Relaxed surfaces of CClF3 (R3m)

Miller indices refer to the conventional cell with roughly a = 7.2 Å, c = 5.3 Å. A slab's termination, or an adsorbate's site, needn't be the most stable one. Unless it was free, the lattice is the bulk crystal's, which may come from another functional.

A (10-11) slab (4 C, 4 Cl and 12 F atoms), relaxed in r2SCAN+rVV10 with the first 10 atoms held:
20
Lattice="4.4582 0 0 -1.0914 4.3225 0 0 0 27.8727" pbc="T T F"
Cl 1.548 1.987 10.859
F 3.032 3.892 11.671
C 2.274 2.919 12.163
F 3.032 2.138 12.925
F 1.331 3.463 12.925
Cl 0.457 0.586 14.948
F 1.94 2.491 15.76
C 1.182 1.518 16.252
F 1.94 0.737 17.014
F 0.239 2.062 17.014
Cl 2.643 3.393 6.762
F 0.758 0.973 7.578
C 0 0 8.073
F 3.515 0.543 8.83
F -0.334 3.54 8.83
Cl 2.734 3.51 19.045
F 0.849 1.09 19.859
C 0.092 0.119 20.356
F 3.605 0.659 21.113
F -0.243 3.657 21.113

A (11-23) slab (7 C, 7 Cl and 21 F atoms), relaxed in r2SCAN+rVV10 with the first 15 atoms held:
35
Lattice="4.4582 0 0 1.0914 10.8465 0 0 0 25.7868" pbc="T T F"
F 3.514 6.627 10.869
F 4.123 1.753 11.5
C 3.365 2.84 11.588
Cl 2.639 10.055 11.659
F 4.123 3.851 11.999
F 2.422 2.624 12.498
F 4.123 8.596 13.129
C 3.365 9.683 13.218
Cl 1.548 6.051 13.288
F 4.123 10.694 13.629
F 2.422 9.467 14.128
F 3.032 4.593 14.759
C 2.274 5.68 14.847
Cl 0.457 2.047 14.918
F 3.032 6.69 15.258
Cl 3.56 0.597 6.806
F 1.701 9.808 8.051
C 4.344 0.049 8.289
Cl 3.662 7.209 8.392
F 0.686 0.996 8.762
F 4.526 10.607 9.21
F 0.735 5.765 9.829
C 4.432 6.847 9.939
Cl 2.644 3.211 10.024
F 5.193 7.864 10.322
F 1.326 5.464 15.751
F 1.958 0.612 16.392
C 1.192 1.691 16.484
Cl 5.004 8.884 16.586
F 1.938 2.712 16.882
F 0.25 1.471 17.392
F 2.066 7.426 18.02
C 1.309 8.51 18.133
F 2.069 9.523 18.526
F 4.841 8.287 19.057

A (01-12) slab (6 C, 6 Cl and 18 F atoms), relaxed in r2SCAN+rVV10 with the first 12 atoms held:
30
Lattice="4.4582 0 0 0 7.0343 0 0 0 28.6419" pbc="T T F"
Cl 1.548 0 11.795
F 2.422 3.517 11.821
C 2.274 0 13.398
F 3.032 1.078 13.564
F 3.032 5.956 13.564
F 1.331 0 14.334
Cl 0.457 3.517 14.308
C 1.182 3.517 15.911
F 1.94 2.439 16.076
F 1.94 4.595 16.076
Cl 3.823 0 16.821
F 0.239 3.517 16.847
Cl 3.58 0 6.773
C 4.373 0 8.35
F 0.678 1.078 8.479
F 0.678 5.956 8.479
F 3.469 0 9.319
Cl 2.649 3.517 9.282
C 3.369 3.517 10.894
F 4.126 2.439 11.057
F 4.126 4.595 11.057
C 0.086 0 18.434
F 0.842 1.078 18.595
F 0.842 5.956 18.595
F 3.595 0 19.36
Cl 2.819 3.517 19.379
C 3.582 3.517 20.971
F 4.34 2.438 21.116
F 4.34 4.596 21.116
F 2.656 3.517 21.922

A (12-32) slab (6 C, 6 Cl and 18 F atoms), relaxed in r2SCAN+rVV10 with the first 12 atoms held:
30
Lattice="5.479 0 0 -1.776 8.1365 0 0 0 24.7053" pbc="T T F"
Cl 2.519 1.398 10.305
F 0.81 4.545 10.865
F 4.934 1.806 11.007
C 3.7 2.053 11.433
F 3.55 3.368 11.549
Cl 3.482 6.494 12.073
F 3.55 1.504 12.633
F 0.418 6.902 12.775
C -0.816 7.149 13.2
F 0.81 0.327 13.317
Cl 0.743 3.453 13.84
F -0.966 6.6 14.4
Cl 2.732 7.037 6.791
F -0.495 8.014 7.475
F 5.063 1.16 7.828
C 3.712 8.039 7.859
Cl -0.116 4.448 8.493
F 3.638 7.596 9.106
F 2.272 4.806 9.303
C 1.027 5.083 9.674
F 0.9 6.402 9.774
F 3.149 3.894 14.548
C 1.915 4.123 14.977
F 1.742 5.434 15.093
Cl 3.507 0.524 15.551
F 1.766 3.567 16.171
F 0.397 0.853 16.422
C 4.627 1.151 16.759
F 4.513 2.47 16.853
F 4.367 0.616 17.945

A (0001) slab (6 C, 6 Cl and 18 F atoms), relaxed in r2SCAN+rVV10 with the first 14 atoms held:
30
Lattice="7.0343 0 0 3.5171 6.0919 0 0 0 24.9571" pbc="T T F"
Cl 3.517 2.031 10.448
F 7.034 2.817 10.832
F 5.956 4.684 10.832
F 8.112 4.684 10.832
C 3.517 2.031 12.207
Cl 0 0 12.287
F 3.517 0.786 12.671
F 2.439 2.653 12.671
F 4.595 2.653 12.671
C 0 0 14.046
Cl 7.034 4.061 14.125
F 1.078 0.622 14.509
F 5.956 0.622 14.509
F 3.517 4.847 14.509
Cl 0 0 6.74
C 0 0 8.505
Cl 7.034 4.061 8.606
F 1.078 0.622 8.963
F 5.956 0.622 8.963
F 3.517 4.847 8.963
C 7.034 4.061 10.375
C 7.034 4.061 15.893
Cl 3.517 2.031 15.982
F 7.034 2.816 16.349
F 5.956 4.684 16.349
F 8.113 4.684 16.349
C 3.517 2.031 17.746
F 3.517 0.786 18.205
F 2.439 2.653 18.205
F 4.595 2.653 18.205
